Relaxed structures from a DFT study of these cases:
- trichloro(cyclopentadienyl)hafnium adsorbed on bare C54-TiSi2(001)
- the reaction HfCpCl3 → Hf(C5H5)Cl2* + Cl* (HfCpCl3 = trichloro(cyclopentadienyl)hafnium) on bare C54-TiSi2(001)
- the reaction HfCpCl3 → HfCl3* + C5H5* (HfCpCl3 = trichloro(cyclopentadienyl)hafnium) on bare C54-TiSi2(001)

They can include metastable forms and reference structures, such as a clean host or a free molecule. Learned potentials proposed many of the starting structures, and made any amorphous part.

A slab (C5Cl3H5HfSi64Ti32), relaxed in r2SCAN+rVV10 with the first 48 atoms held:
110
Lattice="12.5473 0 0 -1.763 12.492 0 0 0 27.5" pbc="T T F"
Si 4.962 0.254 6
Ti 2.242 0.781 6
Si 12.07 1.307 6
Si 9.447 1.816 6
Ti 6.727 2.342 6
Si 4.008 2.869 6
Si 1.384 3.377 6
Ti 11.212 3.904 6
Si 8.493 4.43 6
Si 5.869 4.939 6
Ti 3.15 5.465 6
Si 0.43 5.992 6
Si 10.354 6.5 6
Ti 7.634 7.027 6
Si 4.915 7.553 6
Si 2.292 8.062 6
Ti -0.428 8.588 6
Si 9.4 9.115 6
Si 6.776 9.623 6
Ti 4.057 10.15 6
Si 1.338 10.676 6
Si -1.286 11.184 6
Ti 8.542 11.711 6
Si 5.822 12.238 6
Ti 0 0 8.127
Si 9.828 0.527 8.127
Si 7.204 1.035 8.127
Ti 4.485 1.562 8.127
Si 1.765 2.088 8.127
Si 11.689 2.596 8.127
Ti 8.97 3.123 8.127
Si 6.25 3.65 8.127
Si 3.627 4.158 8.127
Ti 0.907 4.684 8.127
Si 10.735 5.211 8.127
Si 8.112 5.719 8.127
Ti 5.392 6.246 8.127
Si 2.673 6.773 8.127
Si 0.049 7.281 8.127
Ti 9.877 7.808 8.127
Si 7.158 8.334 8.127
Si 4.534 8.842 8.127
Ti 1.814 9.369 8.127
Si -0.905 9.896 8.127
Si 9.019 10.404 8.127
Ti 6.299 10.93 8.127
Si 3.58 11.457 8.127
Si 0.956 11.965 8.127
Si 8.07 2.056 10.248
Si 4.491 5.202 10.24
Si 6.313 7.316 10.244
Si 10.795 8.854 10.236
Ti 8.071 9.379 10.236
Si 9.866 11.435 10.242
Ti 4.521 12.486 10.243
Si 3.545 0.54 10.264
Si 0.922 1.045 10.285
Ti 10.746 1.552 10.297
Si 5.433 2.536 10.268
Ti 2.722 3.112 10.286
Si -0.002 3.632 10.308
Si 9.865 4.191 10.261
Ti 7.175 4.684 10.343
Si 1.834 5.681 10.34
Ti -0.874 6.243 10.338
Si 8.95 6.817 10.321
Ti 3.611 7.811 10.333
Si 0.904 8.329 10.299
Si 5.342 9.937 10.284
Si 2.734 10.431 10.261
Ti 0.028 10.935 10.291
Si 7.24 11.926 10.285
Si 11.229 0.068 12.327
Si 10.235 3.026 12.314
Ti 5.048 3.881 12.332
Si 11.093 7.712 12.316
Ti 8.561 0.742 12.389
Si 5.831 1.217 12.44
Si 3.242 1.77 12.362
Si 7.692 3.154 12.359
Si -0.357 4.811 12.412
Si 6.679 6.215 12.354
Si 4.146 6.298 12.366
Si 8.49 8.188 12.444
Ti 5.785 8.63 12.383
Si 3.046 9.29 12.373
Si 0.475 9.531 12.397
Ti 10.335 10.139 12.394
Si 7.615 10.597 12.424
Si 4.945 11.279 12.441
Ti 2.208 11.731 12.411
Si -0.513 12.314 12.383
Ti 0.397 2.318 12.514
Si 2.336 4.366 12.506
Ti 9.4 5.489 12.55
Ti 1.343 6.984 12.473
H 4.362 3.885 14.85
Hf 1.187 4.576 14.775
Cl 9.546 5.513 14.831
Cl -0.127 2.45 14.929
Cl 0.651 7.013 14.856
C 3.542 4.111 15.519
H 3.637 6.328 15.704
H 2.727 2.091 15.966
C 3.195 5.391 16.007
C 2.719 3.153 16.152
C 2.164 5.22 16.966
C 1.87 3.842 17.054
H 1.677 6.011 17.514
H 1.116 3.389 17.68

A slab (C5Cl3H5HfSi64Ti32), relaxed in r2SCAN+rVV10 with the first 48 atoms held:
110
Lattice="12.5473 0 0 -1.763 12.492 0 0 0 27.5" pbc="T T F"
Si 4.962 0.254 6
Ti 2.242 0.781 6
Si 12.07 1.307 6
Si 9.447 1.816 6
Ti 6.727 2.342 6
Si 4.008 2.869 6
Si 1.384 3.377 6
Ti 11.212 3.904 6
Si 8.493 4.43 6
Si 5.869 4.939 6
Ti 3.15 5.465 6
Si 0.43 5.992 6
Si 10.354 6.5 6
Ti 7.634 7.027 6
Si 4.915 7.553 6
Si 2.292 8.062 6
Ti -0.428 8.588 6
Si 9.4 9.115 6
Si 6.776 9.623 6
Ti 4.057 10.15 6
Si 1.338 10.676 6
Si -1.286 11.184 6
Ti 8.542 11.711 6
Si 5.822 12.238 6
Ti 0 0 8.127
Si 9.828 0.527 8.127
Si 7.204 1.035 8.127
Ti 4.485 1.562 8.127
Si 1.765 2.088 8.127
Si 11.689 2.596 8.127
Ti 8.97 3.123 8.127
Si 6.25 3.65 8.127
Si 3.627 4.158 8.127
Ti 0.907 4.684 8.127
Si 10.735 5.211 8.127
Si 8.112 5.719 8.127
Ti 5.392 6.246 8.127
Si 2.673 6.773 8.127
Si 0.049 7.281 8.127
Ti 9.877 7.808 8.127
Si 7.158 8.334 8.127
Si 4.534 8.842 8.127
Ti 1.814 9.369 8.127
Si -0.905 9.896 8.127
Si 9.019 10.404 8.127
Ti 6.299 10.93 8.127
Si 3.58 11.457 8.127
Si 0.956 11.965 8.127
Ti -0.872 6.254 10.234
Si 6.303 7.319 10.237
Si 0.894 8.301 10.246
Ti 8.103 9.368 10.238
Si 9.869 11.426 10.247
Si 3.525 0.553 10.258
Si 0.901 1.04 10.254
Ti 10.776 1.557 10.317
Si 8.071 2.048 10.303
Si 5.415 2.569 10.335
Ti 2.68 3.121 10.271
Si -0.034 3.701 10.271
Si 9.868 4.225 10.262
Ti 7.173 4.687 10.349
Si 4.475 5.193 10.29
Si 1.858 5.697 10.265
Si 8.943 6.792 10.332
Ti 3.599 7.805 10.313
Si 10.822 8.798 10.282
Si 5.362 9.924 10.272
Si 2.734 10.412 10.251
Ti 0.027 10.919 10.332
Si 7.242 11.932 10.31
Ti 4.493 12.484 10.276
Si 11.304 0.054 12.344
Si 10.288 3.073 12.313
Si 6.702 6.236 12.321
Ti 2.155 11.698 12.345
Si 3.168 1.769 12.402
Ti 0.401 2.385 12.358
Si 7.72 3.202 12.396
Si 2.195 4.445 12.38
Si -0.401 5.001 12.393
Si 4.15 6.401 12.387
Ti 1.417 6.996 12.394
Si 11.211 7.509 12.403
Si 8.537 8.179 12.449
Ti 5.822 8.632 12.398
Si 3.09 9.275 12.377
Si 0.547 9.413 12.365
Ti 10.397 10.106 12.391
Si 7.694 10.589 12.436
Si 5.042 11.169 12.366
Si -0.501 12.432 12.391
Ti 8.614 0.758 12.515
Si 5.757 1.188 12.485
Ti 5.007 3.898 12.491
Ti 9.395 5.489 12.594
Hf 6.588 2 14.753
H 2.685 12.021 14.817
Cl 8.933 1.153 14.933
Cl 5.563 4.27 14.862
Cl 9.082 5.336 14.859
C 4.985 0.2 15.477
H 3.585 1.917 15.7
H 5.092 11.556 15.885
C 4.5 1.424 15.992
C 4.462 12.408 16.092
C 5.439 1.889 16.948
C 6.501 0.96 17.01
H 5.361 2.805 17.512
H 7.383 1.04 17.626

A slab (C5Cl3H5HfSi64Ti32), relaxed in r2SCAN+rVV10 with the first 48 atoms held:
110
Lattice="12.5473 0 0 -1.763 12.492 0 0 0 27.5" pbc="T T F"
Si 4.962 0.254 6
Ti 2.242 0.781 6
Si 12.07 1.307 6
Si 9.447 1.816 6
Ti 6.727 2.342 6
Si 4.008 2.869 6
Si 1.384 3.377 6
Ti 11.212 3.904 6
Si 8.493 4.43 6
Si 5.869 4.939 6
Ti 3.15 5.465 6
Si 0.43 5.992 6
Si 10.354 6.5 6
Ti 7.634 7.027 6
Si 4.915 7.553 6
Si 2.292 8.062 6
Ti -0.428 8.588 6
Si 9.4 9.115 6
Si 6.776 9.623 6
Ti 4.057 10.15 6
Si 1.338 10.676 6
Si -1.286 11.184 6
Ti 8.542 11.711 6
Si 5.822 12.238 6
Ti 0 0 8.127
Si 9.828 0.527 8.127
Si 7.204 1.035 8.127
Ti 4.485 1.562 8.127
Si 1.765 2.088 8.127
Si 11.689 2.596 8.127
Ti 8.97 3.123 8.127
Si 6.25 3.65 8.127
Si 3.627 4.158 8.127
Ti 0.907 4.684 8.127
Si 10.735 5.211 8.127
Si 8.112 5.719 8.127
Ti 5.392 6.246 8.127
Si 2.673 6.773 8.127
Si 0.049 7.281 8.127
Ti 9.877 7.808 8.127
Si 7.158 8.334 8.127
Si 4.534 8.842 8.127
Ti 1.814 9.369 8.127
Si -0.905 9.896 8.127
Si 9.019 10.404 8.127
Ti 6.299 10.93 8.127
Si 3.58 11.457 8.127
Si 0.956 11.965 8.127
Si 0.842 1.121 10.197
Si 8.091 2.037 10.239
Ti 11.648 6.255 10.232
Si 6.294 7.309 10.23
Ti 3.596 7.799 10.228
Si 5.382 9.871 10.214
Ti 6.281 0.002 10.329
Si 3.677 0.489 10.254
Si 5.357 2.661 10.287
Si -0.063 3.734 10.27
Si 9.893 4.122 10.273
Ti 7.171 4.705 10.285
Si 4.435 5.234 10.319
Si 1.85 5.726 10.265
Si 8.94 6.774 10.276
Si 0.868 8.361 10.259
Si 10.818 8.812 10.282
Ti 8.098 9.361 10.282
Si 2.728 10.363 10.288
Si 9.797 11.441 10.28
Si 7.252 11.97 10.346
Ti 10.801 1.522 10.353
Ti 2.667 3.104 10.397
Ti -0.022 10.982 10.372
Si 2.188 0.652 12.136
Si 7.642 3.207 12.239
Si 12.28 0.034 12.333
Si 5.651 1.472 12.328
Si 6.705 6.214 12.303
Si 5.123 11.007 12.274
Ti 0.397 2.506 12.387
Si 10.136 2.905 12.385
Si -0.44 5.092 12.448
Ti 9.388 5.419 12.365
Si 4.067 6.568 12.407
Ti 1.37 7.085 12.388
Si 11.203 7.458 12.425
Si 8.565 7.968 12.394
Ti 5.849 8.607 12.369
Si 3.191 9.078 12.374
Si 0.572 9.545 12.36
Ti 10.254 9.995 12.433
Si 7.678 10.778 12.419
Ti 8.337 0.776 12.543
Ti 5.043 3.999 12.52
Si 2.097 4.623 12.465
Ti 2.448 11.668 12.484
Si 2.901 2.617 13.273
Cl 5.903 3.983 14.808
Cl 2.891 11.584 14.82
Cl 7.432 0.943 14.892
Hf 4.77 1.668 14.96
H 1.815 2.362 16.061
C 2.788 2.139 16.467
H 3.732 4.145 16.625
H 0.98 12.421 16.674
C 3.27 0.859 16.812
C 3.792 3.081 16.788
C 4.575 1.006 17.35
C 4.895 2.381 17.337
H 5.216 0.206 17.687
H 5.827 2.819 17.661

A slab (C5Cl3H5HfSi64Ti32), relaxed in r2SCAN+rVV10 with the first 48 atoms held:
110
Lattice="12.5473 0 0 -1.763 12.492 0 0 0 27.5" pbc="T T F"
Si 4.962 0.254 6
Ti 2.242 0.781 6
Si 12.07 1.307 6
Si 9.447 1.816 6
Ti 6.727 2.342 6
Si 4.008 2.869 6
Si 1.384 3.377 6
Ti 11.212 3.904 6
Si 8.493 4.43 6
Si 5.869 4.939 6
Ti 3.15 5.465 6
Si 0.43 5.992 6
Si 10.354 6.5 6
Ti 7.634 7.027 6
Si 4.915 7.553 6
Si 2.292 8.062 6
Ti -0.428 8.588 6
Si 9.4 9.115 6
Si 6.776 9.623 6
Ti 4.057 10.15 6
Si 1.338 10.676 6
Si -1.286 11.184 6
Ti 8.542 11.711 6
Si 5.822 12.238 6
Ti 0 0 8.127
Si 9.828 0.527 8.127
Si 7.204 1.035 8.127
Ti 4.485 1.562 8.127
Si 1.765 2.088 8.127
Si 11.689 2.596 8.127
Ti 8.97 3.123 8.127
Si 6.25 3.65 8.127
Si 3.627 4.158 8.127
Ti 0.907 4.684 8.127
Si 10.735 5.211 8.127
Si 8.112 5.719 8.127
Ti 5.392 6.246 8.127
Si 2.673 6.773 8.127
Si 0.049 7.281 8.127
Ti 9.877 7.808 8.127
Si 7.158 8.334 8.127
Si 4.534 8.842 8.127
Ti 1.814 9.369 8.127
Si -0.905 9.896 8.127
Si 9.019 10.404 8.127
Ti 6.299 10.93 8.127
Si 3.58 11.457 8.127
Si 0.956 11.965 8.127
Ti 6.28 0.008 10.238
Si 8.06 2.083 10.248
Si 9.896 4.179 10.242
Ti 11.659 6.238 10.235
Si 0.911 8.295 10.239
Si 3.548 0.545 10.339
Si 0.91 1.072 10.303
Ti 10.75 1.566 10.309
Si 5.45 2.553 10.272
Ti 2.72 3.124 10.278
Si -0.032 3.676 10.308
Ti 7.176 4.698 10.332
Si 4.481 5.191 10.254
Si 1.85 5.683 10.273
Si 8.939 6.792 10.257
Si 6.309 7.314 10.252
Ti 3.618 7.809 10.32
Si 10.808 8.815 10.326
Ti 8.07 9.37 10.282
Si 5.343 9.954 10.279
Si 2.727 10.429 10.289
Ti 0.023 10.925 10.348
Si 9.881 11.399 10.263
Si 7.234 11.953 10.253
Si 11.23 0.053 12.316
Si 10.217 3.051 12.335
Si 0.502 9.38 12.322
Ti 8.57 0.777 12.371
Si 5.844 1.248 12.441
Si 7.712 3.209 12.369
Ti 5.065 3.898 12.352
Si 2.149 4.432 12.369
Si -0.486 5.016 12.435
Ti 9.371 5.488 12.383
Si 6.645 6.218 12.39
Si 4.107 6.307 12.386
Ti 1.384 6.977 12.398
Si 11.238 7.422 12.445
Si 8.611 7.986 12.359
Ti 5.775 8.647 12.372
Si 3.048 9.205 12.379
Si 7.506 10.745 12.358
Si 4.936 11.305 12.434
Si -0.512 12.41 12.399
Si 3.236 1.922 12.482
Ti 0.352 2.356 12.514
Ti 2.203 11.705 12.512
Ti 10.351 10.118 12.57
Hf 2.385 1.147 14.755
H 4.578 3.577 14.818
Cl 10.534 10.188 14.845
Cl 0.042 1.984 14.94
Cl 1.581 11.345 14.881
C 4.02 2.92 15.474
H 5.382 1.176 15.717
H 2.169 4.097 15.862
C 4.476 1.69 16
C 2.781 3.234 16.078
C 3.522 1.252 16.954
C 2.479 2.203 17.003
H 3.579 0.339 17.526
H 1.592 2.147 17.615

A slab (C5Cl3H5HfSi64Ti32), relaxed in r2SCAN+rVV10 with the first 48 atoms held:
110
Lattice="12.5473 0 0 -1.763 12.492 0 0 0 27.5" pbc="T T F"
Si 4.962 0.254 6
Ti 2.242 0.781 6
Si 12.07 1.307 6
Si 9.447 1.816 6
Ti 6.727 2.342 6
Si 4.008 2.869 6
Si 1.384 3.377 6
Ti 11.212 3.904 6
Si 8.493 4.43 6
Si 5.869 4.939 6
Ti 3.15 5.465 6
Si 0.43 5.992 6
Si 10.354 6.5 6
Ti 7.634 7.027 6
Si 4.915 7.553 6
Si 2.292 8.062 6
Ti -0.428 8.588 6
Si 9.4 9.115 6
Si 6.776 9.623 6
Ti 4.057 10.15 6
Si 1.338 10.676 6
Si -1.286 11.184 6
Ti 8.542 11.711 6
Si 5.822 12.238 6
Ti 0 0 8.127
Si 9.828 0.527 8.127
Si 7.204 1.035 8.127
Ti 4.485 1.562 8.127
Si 1.765 2.088 8.127
Si 11.689 2.596 8.127
Ti 8.97 3.123 8.127
Si 6.25 3.65 8.127
Si 3.627 4.158 8.127
Ti 0.907 4.684 8.127
Si 10.735 5.211 8.127
Si 8.112 5.719 8.127
Ti 5.392 6.246 8.127
Si 2.673 6.773 8.127
Si 0.049 7.281 8.127
Ti 9.877 7.808 8.127
Si 7.158 8.334 8.127
Si 4.534 8.842 8.127
Ti 1.814 9.369 8.127
Si -0.905 9.896 8.127
Si 9.019 10.404 8.127
Ti 6.299 10.93 8.127
Si 3.58 11.457 8.127
Si 0.956 11.965 8.127
Ti 6.264 0.006 10.241
Si 0.917 1.057 10.242
Ti 2.712 3.114 10.235
Si -0.011 3.642 10.236
Si 4.472 5.176 10.244
Si 6.292 7.292 10.24
Si 2.713 10.437 10.247
Si 3.544 0.567 10.285
Ti 10.756 1.558 10.297
Si 8.051 2.06 10.26
Si 5.441 2.553 10.285
Si 9.878 4.168 10.295
Ti 7.173 4.681 10.334
Si 1.835 5.676 10.321
Ti 11.658 6.25 10.337
Si 8.949 6.812 10.339
Ti 3.609 7.807 10.342
Si 0.92 8.299 10.261
Si 10.788 8.857 10.308
Ti 8.064 9.38 10.285
Si 5.353 9.956 10.269
Ti 0.039 10.941 10.299
Si 9.865 11.442 10.282
Si 7.24 11.948 10.265
Si -0.307 4.785 12.316
Ti 5.733 8.611 12.335
Si 0.549 9.463 12.313
Si -0.442 12.432 12.329
Si 11.302 0.164 12.379
Ti 8.577 0.758 12.408
Si 5.844 1.206 12.444
Si 3.165 1.895 12.425
Ti 0.446 2.356 12.39
Si 10.299 2.977 12.392
Si 7.732 3.194 12.374
Ti 4.999 3.86 12.382
Si 2.296 4.302 12.444
Si 6.637 6.197 12.367
Si 4.107 6.276 12.355
Si 11.139 7.676 12.412
Si 3.09 9.337 12.357
Si 7.535 10.712 12.365
Si 4.945 11.284 12.444
Ti 2.221 11.749 12.389
Ti 9.433 5.509 12.471
Si 8.445 8.133 12.507
Ti 10.394 10.172 12.511
Ti 1.386 7.003 12.551
Cl 1.244 6.978 14.833
Hf 9.596 7.923 14.776
Cl 10.114 5.482 14.858
H 6.416 8.58 14.861
Cl 10.92 10.041 14.927
C 7.241 8.375 15.529
H 7.167 6.161 15.748
H 8.041 10.41 15.94
C 7.602 7.106 16.035
C 8.06 9.35 16.142
C 8.64 7.301 16.983
C 8.921 8.683 17.049
H 9.138 6.523 17.539
H 9.676 9.152 17.662

A slab (C5Cl3H5HfSi64Ti32), relaxed in r2SCAN+rVV10 with the first 48 atoms held:
110
Lattice="12.5473 0 0 -1.763 12.492 0 0 0 27.5" pbc="T T F"
Si 4.962 0.254 6
Ti 2.242 0.781 6
Si 12.07 1.307 6
Si 9.447 1.816 6
Ti 6.727 2.342 6
Si 4.008 2.869 6
Si 1.384 3.377 6
Ti 11.212 3.904 6
Si 8.493 4.43 6
Si 5.869 4.939 6
Ti 3.15 5.465 6
Si 0.43 5.992 6
Si 10.354 6.5 6
Ti 7.634 7.027 6
Si 4.915 7.553 6
Si 2.292 8.062 6
Ti -0.428 8.588 6
Si 9.4 9.115 6
Si 6.776 9.623 6
Ti 4.057 10.15 6
Si 1.338 10.676 6
Si -1.286 11.184 6
Ti 8.542 11.711 6
Si 5.822 12.238 6
Ti 0 0 8.127
Si 9.828 0.527 8.127
Si 7.204 1.035 8.127
Ti 4.485 1.562 8.127
Si 1.765 2.088 8.127
Si 11.689 2.596 8.127
Ti 8.97 3.123 8.127
Si 6.25 3.65 8.127
Si 3.627 4.158 8.127
Ti 0.907 4.684 8.127
Si 10.735 5.211 8.127
Si 8.112 5.719 8.127
Ti 5.392 6.246 8.127
Si 2.673 6.773 8.127
Si 0.049 7.281 8.127
Ti 9.877 7.808 8.127
Si 7.158 8.334 8.127
Si 4.534 8.842 8.127
Ti 1.814 9.369 8.127
Si -0.905 9.896 8.127
Si 9.019 10.404 8.127
Ti 6.299 10.93 8.127
Si 3.58 11.457 8.127
Si 0.956 11.965 8.127
Si 8.078 2.027 10.234
Ti 2.727 3.109 10.215
Si 4.496 5.176 10.24
Ti 8.091 9.368 10.247
Ti 4.51 12.483 10.239
Si 3.528 0.567 10.285
Si 0.906 1.115 10.292
Ti 10.746 1.549 10.264
Si 5.442 2.54 10.277
Si -0.02 3.65 10.326
Si 9.904 4.172 10.264
Si 1.843 5.682 10.307
Ti 11.657 6.269 10.263
Si 6.315 7.3 10.255
Si 0.901 8.299 10.297
Si 10.823 8.803 10.305
Si 5.351 9.939 10.283
Si 2.721 10.434 10.257
Ti 0.013 10.959 10.335
Si 9.866 11.46 10.263
Si 7.245 11.919 10.277
Ti 7.194 4.671 10.35
Si 8.953 6.808 10.352
Ti 3.614 7.803 10.353
Si 10.26 2.939 12.305
Si 7.688 3.1 12.334
Si 4.182 6.272 12.349
Si 11.267 0.145 12.375
Ti 8.578 0.722 12.392
Si 5.81 1.194 12.438
Si 3.183 1.891 12.416
Ti 5.025 3.856 12.367
Si 2.318 4.331 12.367
Si -0.445 5.013 12.361
Si 6.721 6.227 12.38
Ti 5.786 8.627 12.377
Si 3.031 9.318 12.374
Si 0.476 9.446 12.396
Ti 10.41 10.173 12.369
Si 7.644 10.602 12.419
Si 4.944 11.259 12.428
Ti 2.182 11.747 12.396
Si -0.505 12.485 12.396
Ti 9.417 5.409 12.52
Ti 1.423 6.942 12.535
Si 8.597 8.222 12.483
Si 11.271 7.436 12.628
Ti 0.414 2.498 12.661
Cl 9.476 4.837 14.868
Hf -0.815 6.066 14.893
Cl 1.734 6.369 14.869
Cl 0.03 3.363 15.021
H 10.827 9.149 15.094
C 11.051 8.336 15.769
H 9.076 7.357 16.02
H 0.678 8.584 16.131
C 10.12 7.406 16.281
C -0.238 8.055 16.338
C 10.808 6.542 17.168
C -0.384 6.94 17.2
H 10.376 5.712 17.706
H 0.405 6.471 17.768

A slab (C5Cl3H5HfSi64Ti32), relaxed in r2SCAN+rVV10 with the first 48 atoms held:
110
Lattice="12.5473 0 0 -1.763 12.492 0 0 0 27.5" pbc="T T F"
Si 4.962 0.254 6
Ti 2.242 0.781 6
Si 12.07 1.307 6
Si 9.447 1.816 6
Ti 6.727 2.342 6
Si 4.008 2.869 6
Si 1.384 3.377 6
Ti 11.212 3.904 6
Si 8.493 4.43 6
Si 5.869 4.939 6
Ti 3.15 5.465 6
Si 0.43 5.992 6
Si 10.354 6.5 6
Ti 7.634 7.027 6
Si 4.915 7.553 6
Si 2.292 8.062 6
Ti -0.428 8.588 6
Si 9.4 9.115 6
Si 6.776 9.623 6
Ti 4.057 10.15 6
Si 1.338 10.676 6
Si -1.286 11.184 6
Ti 8.542 11.711 6
Si 5.822 12.238 6
Ti 0 0 8.127
Si 9.828 0.527 8.127
Si 7.204 1.035 8.127
Ti 4.485 1.562 8.127
Si 1.765 2.088 8.127
Si 11.689 2.596 8.127
Ti 8.97 3.123 8.127
Si 6.25 3.65 8.127
Si 3.627 4.158 8.127
Ti 0.907 4.684 8.127
Si 10.735 5.211 8.127
Si 8.112 5.719 8.127
Ti 5.392 6.246 8.127
Si 2.673 6.773 8.127
Si 0.049 7.281 8.127
Ti 9.877 7.808 8.127
Si 7.158 8.334 8.127
Si 4.534 8.842 8.127
Ti 1.815 9.369 8.127
Si -0.905 9.896 8.127
Si 9.019 10.404 8.127
Ti 6.299 10.931 8.127
Si 3.58 11.457 8.127
Si 0.956 11.965 8.127
Si 8.024 2.064 10.236
Si 0.026 3.587 10.249
Si 6.299 7.314 10.244
Ti 3.617 7.821 10.226
Si 10.795 8.874 10.239
Ti 4.499 12.48 10.234
Si 3.576 0.49 10.253
Si 0.942 1.021 10.305
Ti 10.756 1.563 10.308
Ti 2.718 3.113 10.315
Si 9.902 4.131 10.333
Ti 7.181 4.69 10.339
Si 1.85 5.755 10.258
Ti 11.647 6.284 10.264
Si 8.939 6.779 10.287
Si 0.876 8.336 10.307
Ti 8.081 9.377 10.286
Si 5.345 9.922 10.269
Si 2.752 10.375 10.28
Ti 0.025 10.922 10.274
Si 9.845 11.469 10.262
Si 7.233 11.96 10.257
Si 5.4 2.598 10.385
Si 4.477 5.214 10.385
Si -0.389 4.868 12.214
Si 3.27 1.629 12.345
Si 7.631 3.153 12.331
Si 2.301 4.605 12.324
Si 6.589 6.188 12.339
Si 11.124 7.722 12.303
Si 11.234 0.152 12.37
Ti 8.514 0.756 12.381
Si 4.003 6.646 12.45
Si 8.533 7.984 12.397
Ti 5.8 8.627 12.396
Si 3.107 9.05 12.395
Si 0.515 9.582 12.411
Ti 10.298 10.157 12.396
Si 7.531 10.745 12.371
Si 4.949 11.21 12.393
Ti 2.274 11.663 12.41
Si -0.482 12.249 12.408
Si 5.853 1.17 12.451
Ti 0.472 2.366 12.471
Si 10.255 2.856 12.539
Ti 9.458 5.474 12.458
Ti 1.32 6.993 12.517
Ti 5.033 3.961 12.867
Hf 11.477 4.223 14.494
H 5.106 1.707 15.041
Cl 0.461 2.372 15.002
C 5.102 2.782 14.974
H 7.273 3.288 15.02
C 3.954 3.609 14.982
C 6.246 3.615 14.95
C 4.391 4.955 14.977
C 5.805 4.961 14.954
Cl 9.395 5.421 14.99
H 3.751 5.821 15.045
H 6.44 5.83 15.03
Cl 0.451 6.21 14.991
H 2.931 3.278 15.065
